Relaxed structures: P-3m1 CaCd2P2(0001) on Fd-3m Si(111)

3 cells of CaCd2P2(0001) on 4 of Si(111), with [01-10] along [10-1]; the film is strained by +3.7% and +3.7% in the plane and −2.4% along its normal. The learned potential PET-MAD placed the film on the substrate, for up to three pairs of terminations. DFT then relaxed up to 6 Å on each side of the interface, with the rest of the substrate held and the rest of the film rigid, and the same atoms of each slab alone.

The interface (12 Ca, 24 Cd, 4 H, 24 P and 64 Si atoms), relaxed in r2SCAN+rVV10:
128
Lattice="7.6806 0 0 -3.8403 6.6516 0 0 0 64.8" pbc="T T F"
H 0.012 0.006 6.511
H 3.852 0.006 6.511
H -1.909 3.332 6.511
H 1.932 3.332 6.511
Si 0.009 0.004 8.005
Si 3.849 0.004 8.005
Si -1.912 3.33 8.005
Si 1.929 3.33 8.005
Si 1.928 1.111 8.761
Si 5.768 1.111 8.761
Si 0.008 4.437 8.761
Si 3.848 4.437 8.761
Si 1.929 1.112 11.11
Si 5.77 1.112 11.11
Si 0.009 4.438 11.11
Si 3.85 4.438 11.11
Si 0.01 2.22 11.89
Si 3.85 2.22 11.89
Si -1.911 5.546 11.89
Si 1.93 5.546 11.89
Si 0 2.217 14.237
Si 3.84 2.217 14.237
Si -1.92 5.543 14.237
Si 1.92 5.543 14.237
Si 0 0 15.021
Si 3.84 0 15.021
Si -1.92 3.326 15.021
Si 1.92 3.326 15.021
Si 0 0 17.372
Si 3.84 0 17.372
Si -1.92 3.326 17.372
Si 1.92 3.326 17.372
Si 1.92 1.109 18.156
Si 5.76 1.109 18.156
Si 0 4.434 18.156
Si 3.84 4.434 18.156
Si 1.92 1.109 20.508
Si 5.76 1.109 20.508
Si 0 4.434 20.508
Si 3.84 4.434 20.508
Si 0 2.217 21.292
Si 3.84 2.217 21.292
Si -1.92 5.543 21.292
Si 1.92 5.543 21.292
Si 0 2.217 23.643
Si 3.84 2.217 23.643
Si -1.92 5.543 23.643
Si 1.92 5.543 23.643
Si 0 0 24.427
Si 3.84 0 24.427
Si -1.92 3.326 24.427
Si 1.92 3.326 24.427
Si 3.862 0.003 26.779
Si 1.909 3.299 26.779
Si 5.741 3.343 26.779
Si 3.837 6.649 26.811
Si -0.003 4.432 27.529
Si 1.942 1.084 27.578
Si 5.762 1.14 27.577
Si 3.805 4.42 27.578
Si 1.952 1.067 29.947
Si 5.766 1.157 29.947
Si -0.006 4.431 29.885
Si 3.783 4.414 29.948
Si 0.051 2.228 30.63
Si -1.943 5.481 30.632
Si 1.873 5.583 30.63
Si 3.833 2.212 30.852
Cd 1.02 2.24 33.066
Cd -2.415 4.624 33.065
Cd 1.365 6.408 33.066
P 3.831 2.208 33.172
P 3.831 6.641 34.012
P -0.01 4.424 34.121
Ca 6.408 2.194 35.495
Ca 2.551 4.444 35.495
Ca -1.31 6.629 35.498
P 5.102 0.005 37.143
P 1.289 2.202 37.143
P 5.098 4.406 37.142
Cd 3.83 2.205 37.943
Cd -0.011 4.422 37.943
Cd 3.83 6.639 37.943
Cd 1.272 2.204 39.871
Cd 5.112 4.422 39.871
Cd 1.272 6.639 39.871
P 3.831 2.204 40.686
P -0.009 4.421 40.686
P 3.831 6.639 40.686
Ca 6.391 2.204 42.329
Ca 2.551 4.422 42.329
Ca -1.289 6.639 42.329
P 1.272 2.206 43.972
P 5.112 4.423 43.972
P 1.272 6.64 43.972
Cd 3.83 2.205 44.787
Cd -0.011 4.422 44.787
Cd 3.83 6.639 44.787
Cd 1.272 2.204 46.714
Cd 5.112 4.422 46.714
Cd 1.272 6.639 46.714
P 3.831 2.204 47.529
P -0.009 4.421 47.529
P 3.831 6.639 47.529
Ca 6.391 2.204 49.173
Ca 2.551 4.422 49.173
Ca -1.289 6.639 49.173
P 1.272 2.206 50.816
P 5.112 4.423 50.816
P 1.272 6.64 50.816
Cd 3.83 2.205 51.63
Cd -0.011 4.422 51.63
Cd 3.83 6.639 51.63
Cd 1.272 2.204 53.558
Cd 5.112 4.422 53.558
Cd 1.272 6.639 53.558
P 3.832 2.205 54.352
P -0.008 4.422 54.352
P 3.832 6.639 54.352
Ca 6.392 2.207 55.973
Ca 2.552 4.424 55.973
Ca -1.288 6.641 55.973
P 1.265 2.203 57.729
P 5.106 4.42 57.729
P 1.265 6.637 57.729
Cd 3.824 2.203 58.195
Cd -0.016 4.42 58.195
Cd 3.824 6.637 58.195

The strained slab of P-3m1 CaCd2P2(0001) alone (12 Ca, 24 Cd and 24 P atoms), relaxed in r2SCAN+rVV10:
60
Lattice="7.6806 0 0 -3.8403 6.6516 0 0 0 38.4" pbc="T T F"
Cd 1.266 2.202 6.756
Cd 5.106 4.419 6.756
Cd 1.266 6.636 6.756
P 3.825 2.202 7.221
P -0.015 4.419 7.221
P 3.825 6.636 7.221
Ca 6.386 2.198 8.975
Ca 2.546 4.416 8.975
Ca -1.294 6.633 8.975
P 1.267 2.199 10.597
P 5.107 4.416 10.597
P 1.267 6.633 10.597
Cd 3.826 2.198 11.392
Cd -0.014 4.416 11.392
Cd 3.826 6.633 11.392
Cd 1.269 2.198 13.32
Cd 5.109 4.415 13.32
Cd 1.269 6.633 13.32
P 3.828 2.198 14.135
P -0.012 4.415 14.135
P 3.828 6.632 14.135
Ca 6.388 2.198 15.778
Ca 2.548 4.415 15.778
Ca -1.293 6.633 15.778
P 1.268 2.199 17.421
P 5.109 4.416 17.421
P 1.268 6.633 17.421
Cd 3.826 2.198 18.236
Cd -0.014 4.416 18.236
Cd 3.826 6.633 18.236
Cd 1.269 2.198 20.163
Cd 5.109 4.415 20.163
Cd 1.269 6.633 20.163
P 3.828 2.198 20.978
P -0.012 4.415 20.978
P 3.828 6.632 20.978
Ca 6.388 2.198 22.622
Ca 2.548 4.415 22.622
Ca -1.293 6.633 22.622
P 1.268 2.199 24.265
P 5.109 4.416 24.265
P 1.268 6.633 24.265
Cd 3.826 2.198 25.079
Cd -0.014 4.416 25.079
Cd 3.826 6.633 25.079
Cd 1.269 2.198 27.007
Cd 5.109 4.415 27.007
Cd 1.269 6.633 27.007
P 3.829 2.198 27.801
P -0.012 4.415 27.801
P 3.829 6.633 27.801
Ca 6.389 2.2 29.422
Ca 2.548 4.418 29.422
Ca -1.292 6.635 29.422
P 1.262 2.196 31.178
P 5.102 4.414 31.178
P 1.262 6.631 31.178
Cd 3.82 2.196 31.644
Cd -0.02 4.414 31.644
Cd 3.82 6.631 31.644
